Relaxed surfaces of NaCO3N5H6 (C2/c)

Miller indices refer to the conventional cell with roughly a = 8.5 Å, b = 22.5 Å, c = 7.2 Å, beta = 115.1°. A slab's termination, or an adsorbate's site, needn't be the most stable one. Unless it was free, the lattice is the bulk crystal's, which may come from another functional.

A (13-2) slab (16 C, 96 H, 80 N, 16 Na and 48 O atoms), relaxed in r2SCAN:
256
Lattice="13.1445 0 0 4.5182 14.7204 0 0 0 28.4454" pbc="T T F"
H 13.183 7.012 7.309
H 5.463 5.672 7.905
H 5.736 7.325 7.892
H 11.395 9.377 8.045
H 10.972 7.913 8.146
O 12.795 6.84 8.17
O 8.15 1.52 8.326
O 10.68 8.809 8.368
O 13.312 10.098 8.412
H 7.348 0.998 8.514
H 7.832 2.427 8.467
H 13.287 6.048 8.512
N 5.744 6.481 8.45
H 14.294 10.038 8.454
N 7.806 13.602 8.64
H 13.118 10.988 8.722
H 7.648 14.598 8.745
N 16.121 10.15 8.85
H 6.967 13.054 8.822
N 16.424 11.413 8.873
C 6.979 6.264 9.03
N 13.882 3.505 9.143
N 14.342 4.719 9.099
O 6.774 3.904 9.186
C 8.959 13.132 9.166
O 5.625 0.487 9.289
N 2.537 4.755 9.335
Na 10.172 0.943 9.378
N 1.791 2.718 9.419
N 7.393 5.035 9.381
N 7.911 7.143 9.371
N 3.979 9.388 9.365
Na 8.706 9.495 9.436
N 4.506 11.493 9.418
N 9.291 11.87 9.45
N 10.033 13.911 9.433
O 1.729 1.416 9.529
C 2.892 3.488 9.535
H 4.245 2.003 9.601
H 4.913 3.539 9.608
O 5.161 12.609 9.612
H 13.151 0.822 9.723
Na 3.425 7.015 9.66
C 4.927 10.25 9.721
H 17.223 14.078 9.746
N 4.108 2.975 9.882
N 8.606 5.149 9.947
N 8.899 6.414 9.933
N 10.571 11.913 9.886
N 11.03 13.129 9.88
O 12.385 0.258 9.976
Na 12.64 8.394 9.966
N 6.168 10.007 10.254
H 6.433 1.285 10.649
H 9.573 3.522 10.599
H 12.744 13.85 10.553
H 6.964 2.711 10.682
H 6.525 10.829 10.742
H 10.446 6.806 10.817
O 14.648 7.658 10.822
O 13.585 14.268 10.81
O 9.992 2.686 10.859
H 6.175 9.213 10.897
H 11.569 10.792 10.923
H 1.99 0.328 11.015
H 6.106 13.418 11.132
O 6.786 1.959 11.276
H 10.81 2.937 11.347
O 11.285 7.026 11.276
H 14.107 13.59 11.294
H 14.471 6.888 11.402
O 12.117 10.143 11.416
H 14.989 8.326 11.46
H 11.641 6.181 11.603
N 6.481 14.228 11.633
H 12.913 10.614 11.721
O 8.849 9.389 11.764
H 8.528 10.273 12.048
N 4.069 6.695 12.061
H 8.134 8.805 12.082
N 12.307 3.346 12.224
N 14.703 11.209 12.214
N 15.162 12.419 12.157
C 7.678 13.982 12.236
Na 4.794 2.54 12.338
N 12.614 4.605 12.252
H 3.269 6.106 12.296
Na 12.765 0.114 12.411
Na 8.792 1.311 12.437
H 3.9 7.652 12.368
N 4.121 0.13 12.545
C 5.267 6.195 12.487
N 13.34 2.573 12.619
N 5.624 4.925 12.65
O 7.422 11.621 12.564
N 16.445 12.484 12.569
N 13.884 4.669 12.678
N 6.336 6.971 12.74
O 6.411 8.282 12.671
N 15.709 10.451 12.678
N 8.065 12.765 12.671
C 1.182 3.419 12.906
O 14.536 5.799 12.857
Na 10.91 8.767 12.89
O 15.616 9.15 12.867
C 3.636 11.237 12.895
N 6.923 4.962 13.012
N 7.367 6.179 13.072
H 4.975 9.79 13.231
H 5.624 11.336 13.188
N 9.273 12.877 13.243
N 9.599 14.128 13.161
N 2.45 3.14 13.331
H 13.377 7.206 13.446
H 13.803 8.671 13.449
N 4.802 10.774 13.423
O 10.829 0.678 13.619
H 8.007 3.716 13.664
H 11.272 14.47 13.697
O 13.092 8.084 13.763
H 2.49 2.28 13.881
H 2.853 3.908 13.869
H 8.932 6.971 13.975
O 12.185 14.687 13.995
O 8.591 3.027 14.055
H 10.219 11.339 14.085
H 11.123 1.382 14.228
H 7.131 9.101 14.217
H 7.592 10.554 14.224
H 15.181 14.651 14.222
O 9.664 7.457 14.39
H 12.554 13.865 14.36
H 9.323 3.512 14.471
O 10.588 10.518 14.451
H 2.257 6.575 14.577
H 2.621 8.204 14.564
O 5.163 2.4 14.683
H 11.5 10.734 14.748
H 10.247 6.768 14.781
O 7.426 9.806 14.826
H 4.452 1.813 14.997
H 4.877 3.278 14.999
N 4.827 14.43 15.023
N 2.66 7.344 15.115
H 13.28 0.694 15.215
N 13.499 12.327 15.203
N 13.174 11.076 15.285
H 17.149 13.869 15.257
N 10.887 4.305 15.373
N 11.332 5.521 15.433
C 3.928 7.065 15.539
O 2.638 1.334 15.579
Na 7.345 1.717 15.556
O 3.718 4.684 15.589
C 5.992 13.967 15.55
N 11.919 3.513 15.705
N 2.546 0.033 15.767
O 11.843 2.202 15.775
N 12.631 5.559 15.796
N 4.371 5.815 15.768
N 4.915 7.91 15.826
N 14.708 12.439 15.775
N 14.134 10.354 15.9
N 6.328 12.72 15.876
O 15.351 13.583 15.881
C 12.987 4.289 15.958
Na 9.462 9.172 16.009
Na 5.489 10.37 16.035
H 1.211 2.831 16.077
H 1.842 4.378 16.15
Na 13.461 7.944 16.107
N 5.641 5.879 16.193
N 5.948 7.138 16.222
C 15.095 11.222 16.21
N 8.069 13.995 16.232
N 7.611 12.785 16.288
H 9.726 0.211 16.397
H 10.121 1.679 16.363
N 14.185 3.789 16.384
O 9.406 1.094 16.681
H 9.86 14.59 16.724
H 6.614 4.303 16.842
N 16.292 10.976 16.812
O 6.137 0.341 17.029
H 3.266 2.158 16.985
H 3.783 3.596 17.043
H 7.445 7.546 17.099
O 6.969 3.458 17.17
O 11.469 8.525 17.169
H 8.666 11.614 17.152
H 16.667 11.786 17.313
H 3.121 10.156 17.431
H 12.079 1.27 17.548
H 11.204 14.412 17.523
O 3.606 2.826 17.624
H 7.808 3.678 17.628
O 8.262 7.798 17.587
O 9.188 10.936 17.636
H 16.247 14.375 17.703
H 8.682 6.961 17.847
H 11.291 7.772 17.763
H 11.822 9.199 17.796
H 10.029 11.354 17.893
N 12.087 0.477 18.191
Na 5.614 2.09 18.479
N 9.356 4.07 18.512
N 9.649 5.335 18.498
O 5.87 10.226 18.469
N 14.146 7.509 18.564
N 11.743 12.076 18.565
N 12.202 13.291 18.56
C 0.183 0.234 18.724
H 5.104 9.662 18.722
H 5.55 11.127 18.699
Na 1.685 3.468 18.786
H 13.342 6.945 18.837
H 14.01 8.481 18.845
O 4.468 12.595 18.833
C 2.218 6.996 18.91
O 3.381 9.068 18.916
Na 9.548 0.989 19.01
N 3.32 7.765 19.026
N 12.739 11.294 19.013
N 13.481 13.335 18.996
N 5.122 13.711 19.028
N 1.132 1.096 19.08
N 10.344 3.341 19.075
N 10.861 5.449 19.064
N 2.573 5.729 19.11
Na 8.082 9.541 19.068
O 12.63 9.996 19.156
N 3.913 5.765 19.347
O 11.481 6.58 19.259
N 4.373 6.978 19.302
C 13.814 12.072 19.279
C 11.276 4.22 19.415
N 2.134 0.334 19.596
H 15.805 12.15 19.623
N 6.349 13.791 19.572
H 15.125 10.606 19.7
H 9.655 14.216 19.724
N 14.967 11.603 19.805
H 4.968 4.435 19.933
H 10.906 9.486 19.932
H 3.961 0.446 19.991
O 4.942 0.386 20.033
N 12.51 4.003 19.995
H 10.423 8.057 19.979
O 7.574 1.675 20.078
O 10.105 8.964 20.119
H 7.283 2.571 20.3
O 5.46 3.644 20.276
H 6.86 1.106 20.4
H 12.791 4.812 20.54
H 12.519 3.159 20.554
H 5.071 3.471 21.136

A (110) slab (12 C, 72 H, 60 N, 12 Na and 36 O atoms), relaxed in r2SCAN:
192
Lattice="7.1759 0 0 -1.7887 11.9898 0 0 0 36.5251" pbc="T T F"
N 1.596 4.17 6.523
N 0.141 9.918 6.804
N 1.876 5.094 7.036
H 5.419 4.706 7.286
N 0.283 10.885 7.358
H 3.106 7.747 7.532
O 0.432 11.903 7.94
N 3.286 10.164 8.11
O 5.278 4.344 8.163
N 3.287 7.792 8.526
H 1.237 2.027 8.575
H 5.171 2.582 8.738
H 4.071 7.189 8.748
H 6.152 4.553 8.777
N 3.64 11.217 8.847
C 3.542 9.114 8.895
H 5.183 1.025 9.03
H 4.023 4.666 9.272
O 5.132 1.916 9.448
O 1.429 2.481 9.398
H 0.968 3.362 9.381
O 0.009 4.701 9.672
Na 1.62 6.349 9.801
N 4.091 10.811 10.008
O 3.432 4.811 10.051
C 0.22 9.271 10.07
N 4.03 9.471 10.083
N -0.181 8.179 10.186
H -0.428 5.003 10.475
H 3.981 5.321 10.661
Na 3.269 2.43 10.832
H 6.046 7.27 10.826
H 0.89 11.412 10.783
Na -0.337 2.479 11.035
H 5.02 11.794 11.187
O 5.314 6.659 11.32
O 3.033 0.012 11.471
H 4.994 9.207 11.811
H 1.173 9.183 11.85
O 6.863 0.374 11.993
H 0.671 11.864 12.249
N 1.932 6.722 12.255
Na 3.161 10.989 12.344
O 1.536 2.963 12.43
O 5.019 3.048 12.436
H 0.401 0.052 12.569
N 5.451 6.843 12.643
H 1.79 3.881 12.658
N 1.574 9.069 12.781
N 5.094 9.199 12.834
H 5.137 3.914 12.854
N 2.158 5.652 13.048
C 1.769 7.753 13.081
H 5.032 2.401 13.175
H 1.496 2.481 13.272
H 5.626 9.961 13.26
C 5.351 7.985 13.359
N 5.663 5.807 13.466
H 1.031 9.586 13.472
O -0.206 11.213 13.802
N 2.136 5.98 14.303
N 1.892 7.3 14.34
N 5.033 1.197 14.583
N 5.53 7.653 14.639
N 3.244 11.838 14.585
N 5.713 6.311 14.651
N 1.461 1.296 14.9
N -0.195 11.948 14.898
O 1.802 7.998 15.452
N 5.163 1.669 15.782
H 3.035 9.511 15.782
H 0.498 9.625 15.82
H 1.931 4.859 15.91
C 3.384 11.475 15.856
H 5.527 5.066 16.025
N 1.543 1.668 16.139
C -0.025 11.534 16.169
H 5.338 3.556 16.356
N 3.48 10.214 16.377
H 1.717 3.456 16.54
N 0.089 10.224 16.535
N 5.257 0.605 16.596
H 0.628 7.311 16.687
H 2.98 7.306 16.676
O 1.816 4.407 16.763
O 5.405 4.437 16.763
N 1.732 0.613 16.962
Na 5.4 8.56 17.071
H 3.083 10.141 17.316
H 0.571 10.087 17.424
O 0.105 7.237 17.511
O 3.512 7.241 17.495
O 5.363 0.703 17.904
H 0.621 7.788 18.129
H 3 7.816 18.097
Na 0.02 4.943 18.262
Na 3.608 4.944 18.262
H 4.215 2.07 18.428
H 6.593 2.099 18.395
O 1.851 9.183 18.62
O -0.067 2.65 19.013
O 3.702 2.646 19.03
H 4.856 11.789 19.1
H 2.342 11.736 19.208
Na 1.814 1.328 19.454
N 5.483 9.274 19.564
H 4.234 2.581 19.849
H 6.586 2.575 19.837
O 1.811 5.45 19.761
O 5.401 5.48 19.762
N 1.956 9.282 19.928
H 5.499 6.43 19.986
N 5.337 11.653 19.99
N 1.945 11.662 20.147
H 1.876 6.33 20.168
N 5.673 8.219 20.387
C 5.452 10.343 20.356
H 1.689 4.82 20.499
H 5.286 5.026 20.614
H 6.715 0.263 20.704
H 4.178 0.375 20.741
N 2.051 8.218 20.742
C 2.041 10.401 20.667
O 5.414 1.886 21.073
N 5.756 8.592 21.626
N 5.623 9.93 21.627
N 1.688 2.236 21.887
N 1.503 3.578 21.874
N 2.181 8.69 21.941
N 2.181 10.039 21.938
N 5.326 2.585 22.184
N 5.083 3.905 22.22
O -1.542 10.665 22.724
H 6.187 0.299 23.054
N 1.554 4.083 23.058
C 1.868 1.906 23.167
H 5.72 7.406 23.251
H 2.183 7.485 23.349
H -0.195 11.92 23.269
C 5.451 2.133 23.443
N 5.063 4.234 23.475
N 2.127 0.692 23.693
N 5.645 0.817 23.744
H 2.076 5.973 23.671
N 1.767 3.048 23.882
H 5.429 6.004 23.864
H -0.36 9.839 23.956
O 2.196 6.839 24.088
O 5.68 6.924 24.093
Na 2.268 10.888 24.179
N 5.289 3.165 24.268
H 4.757 10.01 24.275
O 0.352 9.518 24.534
H 2.225 0.686 24.716
H 6.044 0.703 24.676
O 4.182 9.87 25.05
O 1.904 3.234 25.205
H 0.408 10.091 25.337
Na 0.376 7.411 25.487
H 1.172 2.616 25.703
Na 3.947 7.452 25.69
H 4.536 10.456 25.742
H 3.231 4.561 25.87
H 0.472 4.883 26.053
N 0.234 1.709 26.337
N 3.197 0.427 26.446
C 7.004 0.619 26.455
O 3.782 5.074 26.477
N 1.344 11.076 26.514
Na 5.596 3.538 26.718
O 0.031 5.184 26.855
H -0.927 6.523 27.141
O 5.788 7.404 27.125
O 2.084 7.973 27.073
H 3.192 5.223 27.255
H 2.035 8.865 27.488
C 3.688 0.776 27.635
N 1.797 10.663 27.671
H 3.161 2.7 27.803
H 1.063 5.336 27.75
H 2.045 7.308 27.784
H 5.979 7.858 27.948
N 3.947 2.095 28.011
O 1.936 5.549 28.364
N 2.155 11.711 28.413
O 5.006 9.975 28.581
H 4.14 2.133 29.003
H 1.795 5.189 29.242
N 5.157 10.991 29.165
N 5.322 4.805 29.513
N 5.302 11.957 29.72
N 5.632 5.738 29.99

A (010) slab (4 C, 24 H, 20 N, 4 Na and 12 O atoms), relaxed in r2SCAN:
64
Lattice="7.1759 0 0 -3.5774 7.6991 0 0 0 27.3296" pbc="T T F"
H 4.137 0.608 7.355
H 3.05 7.091 7.355
H -0.194 1.008 7.716
H 0.205 6.691 7.716
N -0.004 0.033 7.907
N 0.015 7.666 7.907
C 3.622 0.213 9.254
C 3.564 7.486 9.254
N 3.629 1.37 9.903
O 0.001 2.067 9.886
O 0.01 5.632 9.886
N 3.558 6.33 9.903
Na 3.593 3.85 10.15
N 0.002 0.789 10.15
N 0.009 6.91 10.15
H -1.114 3.079 10.861
H 1.118 3.092 10.855
H -1.108 4.607 10.855
H 1.124 4.62 10.861
N 3.602 1.036 11.214
O -1.612 3.847 11.216
O 1.623 3.852 11.216
N 3.584 6.663 11.214
N 0.019 0.252 11.38
N -0.008 7.447 11.38
H 3.593 1.825 12.83
H 3.593 5.875 12.83
H 0.012 1.563 12.965
H -0.002 6.136 12.965
O 0.004 2.273 13.627
O 0.007 5.426 13.627
O 3.592 2.273 13.703
Na -1.789 3.85 13.665
Na 1.799 3.85 13.665
O 3.595 5.426 13.703
H 3.6 1.563 14.365
H 3.586 6.136 14.365
H 0.005 1.825 14.499
H 0.005 5.875 14.499
N 3.607 0.252 15.949
N 3.58 7.447 15.949
N 0.014 1.036 16.116
O 1.976 3.847 16.114
O 5.211 3.852 16.114
N -0.004 6.663 16.116
H 2.474 3.079 16.468
H 4.706 3.092 16.475
H 2.48 4.607 16.475
H 4.712 4.62 16.468
N 3.59 0.789 17.179
Na 0.005 3.85 17.18
N 3.597 6.91 17.179
N 0.041 1.37 17.427
O 3.589 2.067 17.443
O 3.598 5.632 17.443
N -0.03 6.33 17.427
C 0.034 0.213 18.076
C -0.024 7.486 18.076
N 3.584 0.033 19.423
N 3.602 7.666 19.423
H 3.394 1.008 19.614
H 3.793 6.691 19.614
H 0.549 0.608 19.975
H -0.538 7.091 19.975

A (22-3) slab (20 C, 120 H, 100 N, 20 Na and 60 O atoms), relaxed in r2SCAN with the first 148 atoms held:
320
Lattice="12.1225 0 0 5.3219 22.3682 0 0 0 28.3608" pbc="T T F"
H 10.516 6.618 11.638
N 8.97 21.607 11.632
H 5.153 4.769 11.719
H 2.923 12.261 11.674
H 15.479 17.608 11.689
H 6.012 21.514 11.697
Na 9.478 13.648 11.773
N 11.329 21.06 11.817
N 7.247 15.991 11.902
H 4.872 17.863 11.944
O 16.13 18.305 11.922
H 8.714 20.643 11.857
C 10.286 21.885 11.869
O 10.386 5.709 11.966
H 13.325 5.866 12.037
N 5.422 0.751 12.149
O 3.381 11.531 12.13
N 6.761 17.18 12.07
N 12.41 21.827 12.077
H 8.331 22.251 12.097
H 12.665 7.39 12.216
N 8.572 15.956 12.166
N 6.757 0.695 12.278
O 4.725 1.858 12.294
H 14.174 21.472 12.287
O 15.126 21.263 12.403
C 8.899 17.197 12.516
N 7.788 17.955 12.455
N 13.287 6.693 12.633
O 3.627 5.149 12.74
Na 5.648 12.193 12.733
O 7.668 19.237 12.726
H 15.551 22.097 12.661
H 7.867 2.289 12.805
N 10.131 17.694 12.833
C 2.396 7.189 12.95
N 3.507 6.432 13.011
O 8.292 3.124 13.063
O 1.248 0.16 13.171
N 11.339 1.323 13.187
H 9.244 2.914 13.179
H 10.752 16.997 13.249
N 0.551 1.267 13.317
N 2.724 8.431 13.3
O 7.915 12.856 13.336
H 2.965 2.135 13.369
N 11.008 2.559 13.389
N 4.535 7.206 13.396
H 10.093 18.521 13.429
O 7.288 6.081 13.544
H 6.424 6.524 13.522
O 13.032 18.678 13.5
C 1.01 2.501 13.597
N 12.089 3.326 13.649
H 2.581 3.743 13.608
N 4.048 8.395 13.564
Na 13.94 10.739 13.693
H 6.142 19.618 13.747
N 2.325 2.779 13.834
H 5.284 2.873 13.769
H 7.939 6.778 13.776
H 8.372 12.126 13.792
H 12.902 17.769 13.828
N 10.884 13.657 13.945
Na 15.327 19.402 13.89
H 4.837 4.311 13.988
H 5.27 9.658 14.003
H 7.926 13.563 14.01
H 12.389 19.187 14.032
H 5.629 21.035 13.951
Na 11.392 5.698 14.087
N 13.243 13.11 14.13
N 9.161 8.041 14.216
O 5.921 10.355 14.235
H 10.628 12.693 14.171
C 12.2 13.935 14.182
H 6.786 9.912 14.258
O 5.499 20.126 14.279
O 5.295 3.58 14.444
N 8.675 9.23 14.384
N 14.324 13.877 14.39
H 10.245 14.301 14.411
H 8.439 20.284 14.351
N 10.486 8.005 14.479
N 12.658 15.169 14.463
H 7.779 21.807 14.53
H 3.965 13.522 14.6
N 13.993 15.113 14.592
O 11.961 16.276 14.608
O 4.918 13.312 14.717
C 10.813 9.247 14.83
N 9.702 10.004 14.768
N 8.4 21.111 14.947
Na 7.562 4.243 15.047
O 9.582 11.287 15.039
H 5.342 14.147 14.975
N 12.045 9.743 15.146
H 15.103 16.707 15.118
O 10.863 19.567 15.054
N 10.743 20.85 15.325
C 9.632 21.607 15.264
O 15.527 17.542 15.376
O 8.484 14.578 15.485
N 6.452 15.741 15.501
H 4.357 17.332 15.493
N 4.638 0.48 15.614
O 9.829 4.905 15.649
H 12.666 9.047 15.563
N 7.787 15.685 15.63
H 12.007 10.57 15.742
H 10.201 16.553 15.683
N 6.121 16.977 15.703
N 11.77 21.624 15.709
O 2.824 10.727 15.814
H 13.659 20.941 15.835
N 5.962 0.445 15.877
C 8.245 16.919 15.911
H 9.817 18.161 15.922
O 14.524 20.499 15.858
Na 3.732 2.788 16.006
N 7.202 17.744 15.963
H 10.286 4.175 16.105
H 2.694 9.818 16.142
H 8.056 11.667 16.061
N 9.561 17.197 16.148
H 12.519 17.29 16.083
H 15.175 21.196 16.09
Na 5.118 11.452 16.203
H 7.184 1.707 16.317
H 9.84 5.613 16.324
N 12.798 5.706 16.259
H 14.303 11.236 16.346
H 7.543 13.085 16.265
H 12.073 18.728 16.301
N 3.034 5.16 16.444
Na 6.505 20.115 16.4
N 11.075 0.091 16.529
O 7.835 2.405 16.549
H 12.542 4.743 16.485
C 1.991 5.984 16.496
H 8.699 1.962 16.571
O 7.413 12.176 16.593
N 10.588 1.279 16.697
N 4.115 5.926 16.704
H 12.158 6.35 16.724
H 10.352 12.333 16.664
N 2.449 7.219 16.776
O 12.53 17.998 16.757
H 3.444 0.827 7.243
H 9.482 21.685 7.189
N 3.978 0.14 7.757
C 5.173 0.66 8.222
O 11.64 20.956 8.238
N 5.485 1.91 8.544
N 11.555 22.237 8.457
H 5.034 18.544 8.69
N 7.233 17.139 8.803
H 10.958 17.856 8.785
O 16.188 18.453 8.82
N 7.232 0.639 8.926
O 3.774 12.103 8.91
O 9.261 15.955 8.902
N 8.57 17.069 8.932
N 6.93 18.401 8.852
H 10.677 19.512 8.886
H 9.265 0.012 9.009
N 6.768 1.852 8.975
C 9.057 18.32 9.044
H 14.16 19.119 8.95
N 8.039 19.174 9.003
O 15.46 21.963 9.024
H 10.79 0.312 9.135
Na 4.833 4.299 9.104
H 8.698 13.027 9.087
H 12.995 20.143 9.057
H 3.514 11.193 9.155
N 10.393 18.581 9.212
H 3.042 12.622 9.288
H 8.438 14.546 9.296
H 16.109 17.605 9.268
N 13.776 7.176 9.356
H 8.232 3.009 9.468
H 13.467 6.222 9.533
N 4.001 6.592 9.494
Na 5.868 12.83 9.501
Na 7.589 21.581 9.456
N 12.175 1.537 9.557
C 2.96 7.426 9.599
O 8.166 13.636 9.609
O 13.528 19.498 9.576
H 9.75 3.282 9.717
H 13.124 7.857 9.732
H 11.5 13.824 9.735
N 1.394 1.507 9.756
N 11.685 2.709 9.821
O 8.865 3.664 9.802
N 5.098 7.331 9.776
N 3.444 8.642 9.937
H 10.725 15.326 9.865
N 4.784 8.56 10.041
H 6.936 7.098 10.057
O 2.775 9.757 10.129
C 1.715 2.731 10.167
N 12.718 3.477 10.211
O 7.862 6.895 10.278
N 11.375 14.658 10.298
Na 15.84 20.209 10.449
N 2.948 3.254 10.459
H 8.296 7.736 10.481
O 13.817 13.152 10.493
O 12.625 4.728 10.571
H 5.921 10.143 10.568
C 12.588 15.182 10.651
O 6.364 10.989 10.768
N 13.7 14.426 10.751
H 3.575 2.578 10.901
H 7.321 10.792 10.902
N 9.419 9.304 11.024
H 13.159 10.117 11.042
N 12.901 16.429 10.986
O 5.999 20.819 11.009
H 2.868 4.082 11.05
O 11.459 8.16 11.065
N 10.756 9.254 11.14
N 9.086 10.554 11.132
N 14.714 15.212 11.141
O 5.802 4.267 11.187
H 12.796 11.737 11.232
C 11.216 10.51 11.311
N 10.176 11.341 11.312
O 5.306 14.091 11.32
H 4.438 14.53 11.339
N 14.219 16.406 11.278
Na 12.054 18.737 11.255
H 11.01 5.201 11.408
H 6.458 20.078 11.444
H 5.699 3.359 11.522
Na 8.137 4.996 11.522
H 3.333 10.805 11.464
N 12.538 10.787 11.505
H 5.984 14.778 11.514
N 0.278 0.055 16.79
H 9.685 13.848 16.84
H 5.862 5.608 16.921
N 3.783 7.162 16.904
O 13.877 8.322 16.941
C 0.603 1.296 17.134
N 11.617 2.058 17.07
O 6.806 5.408 17.113
O 11.513 3.334 17.342
H 7.228 6.25 17.347
H 4.819 8.689 17.288
N 10.297 13.152 17.277
Na 14.798 18.622 17.293
O 12.782 11.653 17.39
N 1.824 1.809 17.482
O 5.275 9.499 17.598
C 11.522 13.667 17.613
H 6.219 9.272 17.673
N 12.645 12.929 17.671
O 10.298 6.692 17.761
H 2.466 1.128 17.904
N 9.621 7.776 18.009
H 12.059 8.555 17.984
N 11.823 14.906 18.002
H 1.704 2.63 18.063
N 8.285 7.836 18.074
H 3.491 13.143 18.091
N 13.655 13.713 18.088
O 4.981 19.357 18.109
H 11.743 10.208 18.209
O 4.35 12.693 18.168
O 4.974 2.789 18.259
C 10.125 9.009 18.273
N 13.146 14.89 18.281
Na 10.923 17.25 18.264
Na 7.265 3.564 18.37
N 7.989 9.074 18.354
N 11.442 9.253 18.383
H 14.301 9.317 18.44
H 5.024 13.384 18.363
H 14.457 21.182 18.397
H 4.709 1.862 18.535
H 10.125 3.779 18.514
N 9.106 9.836 18.483
N 8.099 20.222 18.534
H 13.858 10.756 18.624
H 5.481 18.703 18.643
H 9.613 5.187 18.689
Na 8.339 12.205 18.701
H 14.489 16.191 18.684
H 16.494 19.782 18.726
H 4.417 3.365 18.791
N 6.324 14.566 18.83
H 16.008 16.493 18.808
O 15.133 16.908 18.816
H 7.788 19.3 18.848
N 10.441 19.612 18.828
C 9.428 20.471 18.756
O 3.903 0.464 18.922
O 9.391 4.269 18.934
N 5.857 15.779 18.883
O 14.435 20.384 18.935
H 7.52 20.961 18.916
N 9.917 21.718 18.897
O 14.422 10.078 19.042
N 11.548 20.379 19.024
H 13.479 20.266 19.115
N 11.248 21.641 19.071
N 7.624 14.518 19.211
Na 4.413 10.747 19.312
N 6.868 16.557 19.306
H 7.02 10.005 19.55
C 7.942 15.772 19.506
O 6.792 17.833 19.524
N 9.145 16.307 19.925
O 6.658 10.775 20.053
H 8.975 17.172 20.429
H 9.683 15.655 20.479
H 6.971 10.654 20.953
